Relaxed structures from a DFT study of these cases:
- a Si dangling bond (backed by one Ge, one O and one Si) with added F near the interface of HfO2/SiO2 on Si0.5Ge0.5(001) strained to Si
- a Si dangling bond (backed by one Ge, one O and one Si) near the interface of HfO2/SiO2 on Si0.5Ge0.5(001) strained to Si

They can include metastable forms and reference structures, such as a clean host or a free molecule. Learned potentials proposed many of the starting structures, and made any amorphous part.

A periodic cell (FGe40H4Hf33O130Si82, net moment 1 μB), relaxed in r2SCAN:
290
Lattice="10.8885 0 0 0 10.8885 0 1.0953 -0.3708 38.3968" pbc="T T T"
O 8.329 8.141 0.039
Si 4.042 3.889 0.14
Si 9.474 9.294 0.121
Si 2.014 7.081 0.215
Si 4.077 9.458 0.217
Si 1.613 1.755 0.259
Si 7.234 6.981 0.339
Si 7.501 1.828 0.413
Si 9.14 3.63 0.425
Si 0.249 8.14 1.383
Si 2.856 0.11 1.477
Si 5.668 2.8 1.506
Ge 5.63 8.243 1.53
Si 8.488 0.063 1.56
Si 3.032 5.504 1.571
Ge 0.092 2.809 1.672
Si 8.338 5.427 1.669
Si 4.278 1.436 2.86
Si 9.839 6.806 2.868
Ge 1.554 9.538 2.867
Ge 7.039 9.62 2.941
Ge 1.563 4.21 2.983
Ge 4.33 6.857 3.016
Ge 9.76 1.337 3.105
Ge 6.941 4.119 3.057
Si 8.486 8.189 4.208
Si 5.591 0.08 4.3
Si 2.942 2.763 4.295
Si 2.922 8.23 4.338
Ge 0.278 -0.026 4.444
Si 8.363 2.757 4.415
Si 0.178 5.508 4.405
Ge 5.645 5.516 4.498
Ge 7.199 6.884 5.704
Si 4.245 9.629 5.694
Ge 1.635 1.428 5.807
Ge 6.991 1.368 5.758
Ge 4.21 4.104 5.808
Si 9.721 4.114 5.801
Ge 1.577 6.858 5.768
Ge 9.694 9.522 5.78
Si 6.139 8.743 6.669
Si 2.951 0.015 7.198
Si 8.41 0.078 7.167
Ge 5.62 2.733 7.19
Si 11.069 2.747 7.186
Si 2.85 5.454 7.201
Si 8.383 5.46 7.207
Ge 11.068 8.166 7.214
F 5.287 7.313 7.993
Ge 4.265 1.377 8.637
Si 9.736 1.395 8.572
Ge 1.532 4.086 8.606
Ge 6.977 4.115 8.618
Ge 1.569 9.546 8.609
Ge 7.113 9.636 8.614
Ge 9.694 6.806 8.653
Si 4.076 6.551 8.843
Ge 5.671 0.023 10.044
Si 10.996 -0.031 9.973
Si 8.343 2.696 9.973
Si 2.929 2.773 10.02
Si 2.894 8.164 10.045
Si 8.341 8.182 10.041
Si 5.557 5.303 10.143
Ge 11.06 5.429 10.076
Ge 1.536 1.337 11.266
Ge 9.61 4.054 11.429
Ge 6.944 6.786 11.403
Ge 4.308 9.5 11.427
Ge 7.033 1.381 11.512
Ge 1.556 6.825 11.48
Si 9.673 9.517 11.457
Si 4.261 4.004 11.562
Si 2.927 0.062 12.672
Ge 11.033 2.62 12.723
Si 8.287 5.453 12.835
Si 11.032 8.175 12.843
Si 8.329 -0.069 12.925
Si 2.954 5.477 12.861
Ge 5.658 8.15 12.936
Si 5.625 2.68 12.955
Ge 1.529 4.046 14.05
Ge 1.613 9.587 14.064
Si 4.237 1.263 14.215
Si 9.674 6.799 14.193
Ge 9.733 1.266 14.275
Ge 6.96 4.107 14.343
Ge 4.192 6.852 14.398
Ge 7.021 9.505 14.496
Si 2.626 2.484 15.401
Si 10.884 5.203 15.379
Si 0.534 0.17 15.538
Si 8.695 2.96 15.519
Si 3.251 8.754 15.561
Si 5.043 10.391 15.567
Si 5.829 5.754 15.676
Si 8.243 7.815 15.789
O 1.548 1.382 15.955
O 9.807 4.087 15.986
O 7.031 6.77 16.106
H 0.752 5.859 16.468
O 3.089 3.287 16.737
O 8.157 2.192 16.853
O 11.195 10.243 16.945
H 5.29 -0.028 16.961
O 2.479 8.646 17.033
O 5.104 5.403 17.088
O 8.937 8.05 17.267
Si 1.282 9.344 17.901
Si 2.604 3.349 18.283
O 6.489 3.558 18.256
O 10.037 5.882 18.334
Si 7.864 2.711 18.357
O 1.081 3.952 18.388
Si 5.312 4.64 18.486
Si 9.794 7.473 18.53
O 11.23 8.216 18.576
O 9.245 3.441 18.84
O 2.69 1.863 18.889
O 3.827 4.18 18.983
Si 10.521 4.466 18.98
O 1.968 10.231 19.066
O 7.447 1.491 19.304
O 5.934 5.579 19.648
Si 2.082 0.746 19.87
O 9.004 7.725 19.955
O 0.586 1.283 20.231
O 6.684 10.062 20.317
O 10.758 4.717 20.549
Si 7.548 0.537 20.59
O 9.146 0.257 20.762
O 2.954 0.582 21.215
Si 6.406 5.185 21.15
Si 10.403 1.033 21.389
O 7.854 4.528 21.399
Si 9.216 7.987 21.548
Hf 6.019 8.796 21.653
O 5.31 4.146 21.782
O 6.409 6.659 21.851
O 10.395 8.945 21.894
O 7.099 1.203 21.983
O 3.28 5.753 21.993
O 10.045 2.416 22.234
Hf 9.74 4.463 22.157
O 4.165 8.229 22.203
O 9.344 6.577 22.403
O 7.884 8.572 22.386
O 2.871 3.14 22.505
Si 3.912 4.361 22.529
O 1.569 7.687 22.479
O 11.049 0.273 22.669
Si 3.035 7.181 22.697
O 5.408 10.279 22.909
Hf 3.171 1.031 23.128
Hf 0.71 9.228 23.446
O 11.314 4.814 23.472
O 2.599 9.95 23.618
Hf 7.609 6.641 23.666
Hf 6.599 0.848 23.871
O 4.927 1.962 23.916
O 1.606 1.808 24.062
O 6.493 5.012 24.145
O 3.86 4.6 24.185
Hf 10.452 1.535 24.292
O 8.427 1.982 24.337
O 8.882 4.866 24.278
O 3.37 7.208 24.372
O 5.902 7.622 24.363
Hf 1.864 3.824 24.501
Hf 4.456 9.194 24.456
O 11.485 7.826 24.985
Hf 10.454 6.031 25.062
O 8.759 7.458 25.115
O 10.653 10.595 25.062
O 6.238 10.148 25.224
Hf 7.525 3.608 25.337
Hf 5.063 5.927 25.309
O 3.735 0.339 25.378
O 11.019 3.075 25.585
O 1.404 5.479 25.793
O 6.603 1.672 25.878
Hf 4.565 2.203 26.05
O 2.737 3.008 26.225
O 5.611 4.014 26.255
Hf 2.178 7.317 26.335
O 3.737 8.774 26.357
O 6.725 6.274 26.644
O 3.783 6.027 26.832
O 8.62 9.773 26.85
O 9.814 5.996 26.935
Hf 6.835 -0.244 27.088
Hf 8.321 7.591 27.109
Hf 10.54 10.418 27.116
O 1.474 0.775 27.171
O 8.02 3.76 27.228
O 1.302 9.12 27.192
Hf 3.038 10.475 27.227
O 9.944 1.453 27.355
Hf 0.961 2.715 27.483
O 4.712 0.888 27.675
O 6.516 8.812 27.879
Hf 6.534 4.918 28.214
O 9.996 7.951 28.341
O 1.967 6.905 28.394
O 7.289 1.135 28.518
O 10.413 3.915 28.525
O 2.264 3.794 28.641
Hf 8.9 2.497 28.699
O 4.928 3.667 28.772
Hf 3.402 5.474 28.815
O 8.046 6.177 28.87
Hf 9.978 5.857 29.074
O 5.249 6.387 29.169
O 2.791 9.725 29.188
O 10.641 10.337 29.199
Hf 0.857 8.515 29.301
Hf 5.622 1.884 29.527
O 0.95 1.869 29.666
O 7.323 3.475 29.724
Hf 5.792 8.326 29.71
O 5.435 10.484 29.978
O 3.754 1.509 30.217
O 11.091 6.941 30.435
Hf 2.382 2.971 30.521
O 9.304 1.887 30.594
O 2.933 5.115 30.701
O 7.408 8.206 30.688
Hf 3.631 10.365 30.838
Hf 10.924 0.494 30.908
O 9.56 4.674 31.052
O 4.424 8.47 31.202
O 0.943 9.366 31.208
O 5.872 2.515 31.556
Hf 7.952 3.251 31.714
O 1.97 0.863 31.921
O 1.077 3.694 31.966
Si 10.599 4.509 32.269
Si 7.735 8.409 32.257
O 3.521 3.383 32.392
O 7.101 4.936 32.395
O 9.196 7.848 32.525
Hf 11.189 7.872 32.462
O 9.902 0.1 32.597
O 2.417 7.216 32.574
O 7.484 9.957 32.626
Si 4.854 2.607 32.833
Hf 2.534 5.189 32.778
O 7.824 1.711 32.941
O 11.256 5.817 32.939
O 3.239 9.843 33.01
O 6.523 7.597 33.073
Si 8.427 0.252 33.238
O 4.288 1.122 33.202
Si 2.775 0.48 33.308
O 4.749 5.948 33.261
Hf 4.081 7.956 33.271
O 9.779 3.587 33.364
Si 6.399 5.943 33.412
O 5.465 3.33 34.161
O 11.225 8.726 34.25
O 1.951 0.781 34.627
O 2.456 5.209 34.737
O 7.211 5.848 34.825
O 8.275 0.075 34.861
Si 10.004 3.44 35.028
O 3.438 7.628 35.126
O 11.528 2.884 35.371
O 8.802 2.523 35.561
O 3.505 2.556 35.633
O 9.672 4.925 35.559
O 9.286 7.477 35.559
Si 1.979 1.963 35.748
Si 5.132 2.816 35.691
Si 10.783 8.151 35.684
O 6.212 1.585 35.834
Si 8.52 6.065 35.777
Si 2.467 6.464 35.755
Si 7.824 1.255 35.868
O 11.851 6.993 36.055
O 5.462 3.828 36.929
O 10.838 9.24 36.92
O 1.893 1.27 37.21
O 2.913 5.898 37.212
O 7.923 5.972 37.285
O 8.168 0.793 37.367
H 5.792 9.65 37.384
H 10.714 3.684 37.492
O 4.081 7.95 38.169
O 3.956 2.397 38.379

A periodic cell (FGe40H4Hf33O130Si82, net moment 1 μB), relaxed in r2SCAN:
290
Lattice="10.8885 0 0 0 10.8885 0 1.0953 -0.3708 38.3968" pbc="T T T"
O 8.346 8.14 0.043
Si 4.053 3.88 0.142
Si 9.494 9.29 0.118
Si 2.025 7.074 0.212
Si 4.082 9.457 0.213
Si 1.618 1.752 0.261
Si 7.244 6.984 0.336
Si 7.513 1.833 0.41
Si 9.148 3.638 0.425
Si 0.263 8.129 1.388
Si 2.861 0.101 1.48
Si 8.516 0.072 1.543
Si 5.676 2.79 1.516
Ge 5.638 8.245 1.524
Si 3.05 5.502 1.567
Ge 0.102 2.818 1.67
Si 8.335 5.427 1.673
Si 4.28 1.423 2.87
Si 9.845 6.797 2.87
Ge 1.57 9.523 2.877
Ge 7.061 9.632 2.911
Ge 1.582 4.211 2.982
Ge 4.347 6.855 3.014
Ge 9.775 1.34 3.101
Ge 6.942 4.117 3.065
Si 8.512 8.216 4.188
Si 5.626 0.087 4.284
Si 2.953 2.764 4.304
Ge 0.293 -0.026 4.439
Si 8.374 2.756 4.41
Si 0.194 5.506 4.406
Si 2.949 8.222 4.351
Ge 5.657 5.524 4.51
Ge 7.233 6.922 5.679
Si 4.295 9.638 5.69
Ge 1.639 1.425 5.807
Ge 6.997 1.382 5.759
Ge 4.208 4.113 5.817
Si 9.73 4.108 5.791
Ge 1.589 6.851 5.776
Ge 9.714 9.524 5.78
Si 5.897 8.432 6.9
Si 2.977 0.026 7.193
Si 8.369 0.034 7.163
Ge 5.626 2.746 7.196
Si 11.016 2.688 7.179
Si 2.792 5.397 7.215
Si 8.407 5.481 7.188
Ge 11.086 8.172 7.221
F 5.052 7.202 7.654
Si 9.683 1.347 8.575
Ge 4.269 1.393 8.643
Ge 1.474 4.033 8.596
Ge 7.003 4.138 8.6
Ge 1.584 9.568 8.607
Ge 7.051 9.578 8.604
Ge 9.709 6.811 8.656
Si 3.811 6.352 9.059
Ge 5.663 0.026 10.046
Si 10.994 -0.029 9.972
Si 8.336 2.702 9.969
Si 2.929 2.796 10.015
Si 8.346 8.183 10.038
Si 5.6 5.349 10.108
Ge 11.071 5.433 10.079
Si 2.889 8.197 10.058
Ge 1.536 1.352 11.259
Ge 9.608 4.063 11.425
Ge 6.958 6.801 11.413
Ge 4.301 9.517 11.442
Ge 7.024 1.394 11.512
Si 4.282 4.046 11.523
Ge 1.539 6.863 11.483
Si 9.664 9.531 11.46
Si 2.915 0.076 12.677
Ge 11.033 2.632 12.72
Si 2.955 5.499 12.828
Si 8.286 5.457 12.841
Si 8.319 -0.054 12.922
Si 5.608 2.695 12.945
Ge 5.654 8.157 12.938
Si 10.997 8.185 12.861
Ge 1.537 4.066 14.033
Ge 1.599 9.598 14.062
Si 4.228 1.277 14.214
Si 9.659 6.804 14.211
Ge 9.729 1.276 14.268
Ge 6.954 4.111 14.341
Ge 4.18 6.854 14.392
Ge 7.016 9.515 14.495
Si 2.62 2.502 15.395
Si 10.889 5.209 15.375
Si 0.53 0.185 15.536
Si 8.695 2.968 15.513
Si 3.242 8.761 15.55
Si 5.032 10.4 15.559
Si 5.817 5.759 15.674
Si 8.227 7.82 15.795
O 1.533 1.408 15.949
O 9.815 4.088 15.979
O 7.005 6.788 16.115
H 0.759 5.855 16.468
O 3.082 3.301 16.735
O 8.157 2.2 16.849
O 11.194 10.261 16.946
H 5.277 -0.023 16.955
O 2.472 8.652 17.025
O 5.096 5.399 17.086
O 8.922 8.057 17.273
Si 1.278 9.352 17.895
Si 2.601 3.355 18.28
O 6.484 3.557 18.259
O 10.034 5.889 18.331
Si 7.863 2.715 18.354
O 1.078 3.956 18.391
Si 5.308 4.64 18.485
Si 9.789 7.479 18.528
O 11.223 8.226 18.57
O 9.242 3.448 18.839
O 2.688 1.866 18.881
O 3.824 4.181 18.987
Si 10.518 4.473 18.977
O 1.969 10.231 19.064
O 7.453 1.491 19.3
O 5.933 5.581 19.646
Si 2.083 0.749 19.864
O 9.003 7.727 19.957
O 0.588 1.285 20.228
O 6.688 10.063 20.314
O 10.755 4.725 20.547
Si 7.551 0.538 20.586
O 9.149 0.257 20.762
Si 6.406 5.186 21.146
O 2.956 0.587 21.209
Si 10.406 1.034 21.386
O 7.854 4.53 21.398
Si 9.217 7.988 21.548
Hf 6.022 8.796 21.648
O 5.312 4.147 21.779
O 6.41 6.659 21.849
O 10.395 8.946 21.896
O 7.101 1.205 21.978
O 3.282 5.754 21.991
O 10.047 2.417 22.232
Hf 9.741 4.464 22.154
O 4.168 8.23 22.206
O 9.346 6.579 22.405
O 7.884 8.572 22.386
O 2.872 3.142 22.503
Si 3.913 4.362 22.526
O 1.571 7.689 22.477
O 11.054 0.275 22.666
Si 3.037 7.182 22.695
O 5.412 10.278 22.905
Hf 3.173 1.032 23.122
Hf 0.713 9.23 23.444
O 11.315 4.814 23.47
O 2.603 9.952 23.614
Hf 7.61 6.64 23.664
Hf 6.601 0.848 23.865
O 4.928 1.961 23.912
O 1.609 1.808 24.06
O 6.495 5.01 24.144
O 3.863 4.6 24.182
Hf 10.455 1.536 24.288
O 8.43 1.982 24.334
O 8.884 4.866 24.278
O 3.371 7.207 24.371
O 5.904 7.62 24.365
Hf 1.867 3.825 24.497
Hf 4.459 9.193 24.452
O 11.487 7.827 24.983
Hf 10.456 6.031 25.058
O 8.76 7.458 25.113
O 10.656 10.596 25.059
O 6.242 10.147 25.219
Hf 7.527 3.608 25.336
Hf 5.065 5.925 25.307
O 3.739 0.337 25.377
O 11.022 3.074 25.583
O 1.406 5.479 25.791
O 6.605 1.671 25.875
Hf 4.567 2.202 26.046
O 2.74 3.008 26.223
O 5.613 4.013 26.255
Hf 2.18 7.317 26.332
O 3.74 8.773 26.354
O 6.728 6.272 26.643
O 3.785 6.026 26.83
O 8.624 9.772 26.847
O 9.816 5.996 26.933
Hf 6.839 -0.244 27.083
Hf 8.324 7.589 27.107
Hf 10.544 10.418 27.113
O 1.478 0.774 27.169
O 8.023 3.758 27.227
O 1.305 9.119 27.189
Hf 3.043 10.475 27.224
O 9.949 1.452 27.353
Hf 0.965 2.715 27.48
O 4.715 0.888 27.673
O 6.52 8.812 27.876
Hf 6.537 4.916 28.213
O 10 7.949 28.34
O 1.969 6.904 28.392
O 7.293 1.134 28.515
O 10.417 3.914 28.523
O 2.268 3.793 28.639
Hf 8.904 2.496 28.697
O 4.932 3.667 28.775
Hf 3.405 5.474 28.812
O 8.05 6.175 28.869
Hf 9.982 5.856 29.071
O 5.253 6.387 29.168
O 2.796 9.722 29.185
O 10.646 10.336 29.197
Hf 0.861 8.514 29.297
Hf 5.626 1.882 29.525
O 0.955 1.867 29.666
O 7.327 3.473 29.723
Hf 5.797 8.326 29.708
O 5.439 10.482 29.976
O 3.758 1.506 30.216
O 11.095 6.94 30.433
Hf 2.388 2.97 30.518
O 9.308 1.884 30.592
O 2.937 5.115 30.699
O 7.415 8.207 30.686
Hf 3.634 10.362 30.835
Hf 10.929 0.493 30.905
O 9.566 4.671 31.051
O 4.43 8.468 31.201
O 0.951 9.364 31.205
O 5.879 2.51 31.556
Hf 7.958 3.248 31.712
O 1.976 0.86 31.921
O 1.084 3.691 31.965
Si 10.606 4.506 32.268
Si 7.742 8.408 32.255
O 3.529 3.382 32.388
O 7.108 4.933 32.395
O 9.203 7.848 32.524
Hf 11.195 7.87 32.457
O 9.91 0.098 32.597
O 2.424 7.214 32.572
O 7.491 9.956 32.627
Si 4.861 2.605 32.831
Hf 2.541 5.187 32.774
O 7.832 1.709 32.944
O 11.263 5.814 32.937
O 3.246 9.841 33.01
O 6.53 7.595 33.071
Si 8.435 0.251 33.238
O 4.293 1.122 33.205
Si 2.78 0.478 33.307
O 4.757 5.946 33.259
Hf 4.088 7.954 33.268
O 9.789 3.583 33.365
Si 6.407 5.942 33.41
O 5.469 3.329 34.161
O 11.237 8.722 34.247
O 1.957 0.778 34.627
O 2.466 5.203 34.735
O 7.219 5.849 34.824
O 8.287 0.073 34.862
Si 10.011 3.439 35.027
O 3.447 7.624 35.125
O 11.534 2.881 35.375
O 8.809 2.523 35.562
O 3.512 2.553 35.639
O 9.681 4.924 35.558
O 9.297 7.476 35.558
Si 1.985 1.96 35.749
Si 5.139 2.811 35.689
Si 10.796 8.146 35.68
O 6.218 1.579 35.828
Si 8.53 6.065 35.774
Si 2.478 6.459 35.751
Si 7.831 1.254 35.865
O 11.86 6.986 36.053
O 5.473 3.818 36.932
O 10.856 9.234 36.917
O 1.901 1.266 37.212
O 2.923 5.892 37.21
O 7.934 5.974 37.283
O 8.17 0.799 37.368
H 5.794 9.652 37.38
H 10.721 3.698 37.493
O 4.087 7.948 38.166
O 3.969 2.385 38.387

A periodic cell (FGe40H4Hf33O130Si82, charge +1), relaxed in r2SCAN:
290
Lattice="10.8885 0 0 0 10.8885 0 1.0953 -0.3708 38.3968" pbc="T T T"
O 2.83 2.718 0.024
O 8.303 8.099 0.071
Si 9.453 9.247 0.13
Si 1.572 1.71 0.246
Si 4.021 3.828 0.152
Si 1.952 7.004 0.217
Si 4.02 9.389 0.183
Si 7.192 6.947 0.329
Si 7.47 1.782 0.409
Si 9.094 3.593 0.417
Si 2.809 0.036 1.436
Si 0.193 8.072 1.425
Si 5.633 2.721 1.533
Ge 5.59 8.213 1.519
Si 8.464 0.021 1.559
Si 3.012 5.455 1.565
Ge 10.932 2.765 1.652
Si 8.268 5.378 1.661
Si 4.243 1.296 2.839
Ge 1.526 4.161 2.945
Si 9.72 6.762 2.904
Ge 1.531 9.488 2.868
Ge 7.007 9.582 2.94
Ge 4.302 6.821 3.005
Ge 9.727 1.301 3.101
Ge 6.899 4.071 3.067
Si 2.865 2.622 4.191
Si 5.575 0.007 4.339
Si 8.363 8.141 4.292
Si 2.932 8.211 4.341
Si 8.335 2.72 4.414
Si 11.007 5.452 4.362
Ge 0.231 10.803 4.431
Ge 5.595 5.476 4.499
Ge 4.153 3.932 5.644
Ge 1.492 6.864 5.685
Ge 1.588 1.372 5.786
Ge 6.961 1.357 5.77
Si 9.697 4.081 5.788
Ge 7.045 6.858 5.842
Ge 9.658 9.482 5.791
Si 4.266 9.55 5.787
Si 2.585 5.165 6.863
Si 2.951 0.027 7.193
Si 8.373 0.045 7.17
Si 11.02 2.689 7.169
Ge 5.591 2.751 7.19
Si 8.395 5.452 7.205
Ge 11.068 8.161 7.23
Si 5.708 8.303 7.21
F 3.845 5.953 7.802
Ge 4.268 1.386 8.64
Si 9.693 1.365 8.581
Ge 1.478 4.046 8.594
Ge 6.985 4.142 8.608
Ge 1.574 9.572 8.602
Ge 7.089 9.611 8.629
Ge 9.693 6.812 8.66
Si 4.595 7.115 8.896
Si 11.028 0.01 9.98
Si 8.345 2.724 9.976
Si 2.976 2.837 9.998
Ge 5.7 0.067 10.059
Si 5.733 5.501 10.138
Ge 11.085 5.461 10.069
Si 8.402 8.233 10.064
Si 2.937 8.252 10.057
Ge 1.579 1.403 11.249
Ge 9.638 4.085 11.426
Ge 7.06 1.426 11.527
Si 4.32 4.158 11.477
Ge 1.61 6.857 11.455
Ge 7.086 6.867 11.506
Ge 4.347 9.573 11.467
Si 9.724 9.575 11.475
Si 2.954 0.139 12.683
Ge 11.065 2.658 12.717
Si 11.089 8.211 12.832
Si 8.36 -0.022 12.939
Si 5.65 2.783 12.905
Si 2.997 5.536 12.859
Si 8.382 5.487 12.898
Ge 5.702 8.209 12.962
Ge 1.567 4.09 14.032
Ge 1.653 9.636 14.053
Si 4.278 1.353 14.195
Si 9.76 6.851 14.232
Ge 9.771 1.312 14.277
Ge 6.996 4.146 14.352
Ge 4.231 6.906 14.407
Ge 7.062 9.563 14.521
Si 2.657 2.536 15.399
Si 10.948 5.235 15.407
Si 0.567 0.205 15.535
Si 8.732 2.993 15.531
Si 3.29 8.82 15.559
Si 5.08 10.474 15.557
Si 5.863 5.795 15.684
Si 8.288 7.861 15.803
O 1.592 1.412 15.928
O 9.848 4.124 15.973
O 7.076 6.809 16.082
H 0.841 5.846 16.5
O 3.095 3.34 16.736
H 5.314 0.072 16.946
O 8.198 2.214 16.854
O 11.223 10.279 16.933
O 2.509 8.697 17.017
O 5.135 5.452 17.089
O 8.965 8.094 17.278
Si 1.31 9.382 17.901
O 6.502 3.578 18.211
Si 2.619 3.387 18.291
O 10.066 5.916 18.319
Si 7.88 2.738 18.36
O 1.095 3.983 18.394
Si 5.338 4.666 18.483
Si 9.825 7.504 18.541
O 11.262 8.248 18.563
O 9.255 3.483 18.831
O 2.709 1.897 18.883
O 3.85 4.217 18.974
Si 10.535 4.501 18.99
O 1.998 10.27 19.054
O 7.455 1.526 19.309
O 5.973 5.589 19.644
Si 2.106 0.781 19.874
O 9.03 7.747 19.956
O 0.606 1.307 20.227
O 6.699 10.082 20.31
Si 7.563 0.556 20.59
O 10.765 4.754 20.554
O 9.165 0.282 20.741
O 2.98 0.607 21.211
Si 6.422 5.2 21.157
Si 10.419 1.052 21.384
O 7.867 4.537 21.403
Si 9.229 8.005 21.555
Hf 6.03 8.818 21.652
O 5.318 4.163 21.774
O 6.422 6.676 21.848
O 10.407 8.964 21.892
O 7.118 1.214 21.986
O 3.289 5.766 21.988
O 10.058 2.433 22.228
Hf 9.751 4.479 22.168
O 4.178 8.241 22.199
O 9.351 6.594 22.404
O 7.895 8.592 22.384
O 2.882 3.153 22.502
Si 3.92 4.376 22.527
O 1.581 7.704 22.472
O 11.062 0.29 22.663
Si 3.046 7.195 22.693
O 5.417 10.294 22.908
Hf 3.184 1.047 23.133
Hf 0.723 9.241 23.446
O 11.326 4.829 23.474
O 2.611 9.965 23.612
Hf 7.616 6.656 23.67
Hf 6.61 0.86 23.875
O 4.937 1.974 23.92
O 1.615 1.821 24.061
O 6.503 5.025 24.144
O 3.869 4.615 24.181
Hf 10.461 1.546 24.289
O 8.437 1.994 24.335
O 8.892 4.876 24.274
O 3.378 7.22 24.369
O 5.911 7.633 24.366
Hf 1.875 3.836 24.503
Hf 4.464 9.206 24.456
O 11.494 7.834 24.981
Hf 10.461 6.04 25.066
O 8.767 7.465 25.12
O 10.661 10.605 25.057
O 6.247 10.156 25.222
Hf 7.532 3.618 25.338
Hf 5.07 5.937 25.309
O 3.743 0.347 25.38
O 11.025 3.085 25.582
O 1.41 5.487 25.797
O 6.612 1.679 25.881
Hf 4.574 2.21 26.057
O 2.745 3.015 26.224
O 5.617 4.022 26.251
Hf 2.185 7.325 26.334
O 3.743 8.781 26.357
O 6.731 6.276 26.646
O 3.789 6.033 26.832
O 9.816 5.995 26.937
O 8.628 9.772 26.851
Hf 6.844 -0.246 27.089
Hf 8.324 7.591 27.114
Hf 10.547 10.424 27.11
O 1.479 0.78 27.169
O 8.024 3.76 27.232
O 1.304 9.122 27.192
Hf 3.044 10.48 27.229
O 9.948 1.457 27.351
Hf 0.961 2.719 27.478
O 4.718 0.887 27.679
O 6.523 8.811 27.883
Hf 6.533 4.916 28.213
O 9.997 7.943 28.35
O 1.968 6.905 28.395
O 7.293 1.13 28.521
O 10.414 3.913 28.529
O 2.264 3.789 28.641
Hf 8.9 2.495 28.7
O 4.928 3.658 28.763
Hf 3.4 5.471 28.809
O 8.046 6.171 28.874
Hf 9.977 5.853 29.075
O 5.246 6.381 29.171
O 2.791 9.72 29.188
O 10.642 10.334 29.195
Hf 0.856 8.511 29.299
Hf 5.622 1.879 29.524
O 0.944 1.865 29.668
O 7.317 3.466 29.726
Hf 5.788 8.32 29.71
O 5.432 10.474 29.979
O 3.753 1.502 30.22
O 11.09 6.935 30.442
Hf 2.379 2.963 30.516
O 9.297 1.879 30.598
O 2.93 5.11 30.699
O 7.403 8.193 30.691
Hf 3.63 10.357 30.837
Hf 10.919 0.488 30.903
O 9.551 4.663 31.06
O 4.423 8.462 31.212
O 0.937 9.359 31.21
O 5.87 2.5 31.562
Hf 7.946 3.238 31.712
O 1.968 0.853 31.919
O 1.073 3.688 31.966
Si 10.593 4.499 32.272
Si 7.725 8.399 32.259
O 3.516 3.375 32.391
O 7.091 4.922 32.396
O 9.185 7.839 32.536
Hf 11.176 7.864 32.455
O 9.898 0.085 32.596
O 2.406 7.211 32.582
O 7.474 9.948 32.626
Si 4.847 2.597 32.832
Hf 2.527 5.181 32.764
O 11.247 5.809 32.944
O 7.823 1.703 32.956
O 3.232 9.833 33.022
O 6.513 7.586 33.077
Si 8.424 0.239 33.233
O 4.278 1.117 33.217
Si 2.766 0.471 33.305
O 4.736 5.937 33.257
Hf 4.069 7.946 33.274
O 9.778 3.574 33.373
Si 6.385 5.933 33.403
O 5.448 3.319 34.171
O 11.215 8.708 34.259
O 1.933 0.773 34.621
O 2.443 5.174 34.732
O 7.191 5.831 34.823
O 8.277 0.052 34.86
Si 9.989 3.424 35.029
O 3.431 7.591 35.142
O 11.512 2.873 35.391
O 8.797 2.5 35.581
O 9.651 4.903 35.575
O 9.27 7.457 35.577
Si 1.961 1.948 35.741
O 3.493 2.531 35.661
Si 5.119 2.786 35.687
Si 2.45 6.426 35.746
Si 10.772 8.121 35.682
O 6.2 1.556 35.828
Si 8.499 6.045 35.769
Si 7.813 1.23 35.857
O 11.836 6.963 36.062
O 10.825 9.197 36.941
O 5.451 3.772 36.955
O 1.865 1.239 37.203
O 2.861 5.832 37.216
O 7.887 5.951 37.278
H 5.732 9.558 37.341
O 8.132 0.761 37.367
H 10.673 3.66 37.493
O 4.01 7.881 38.187
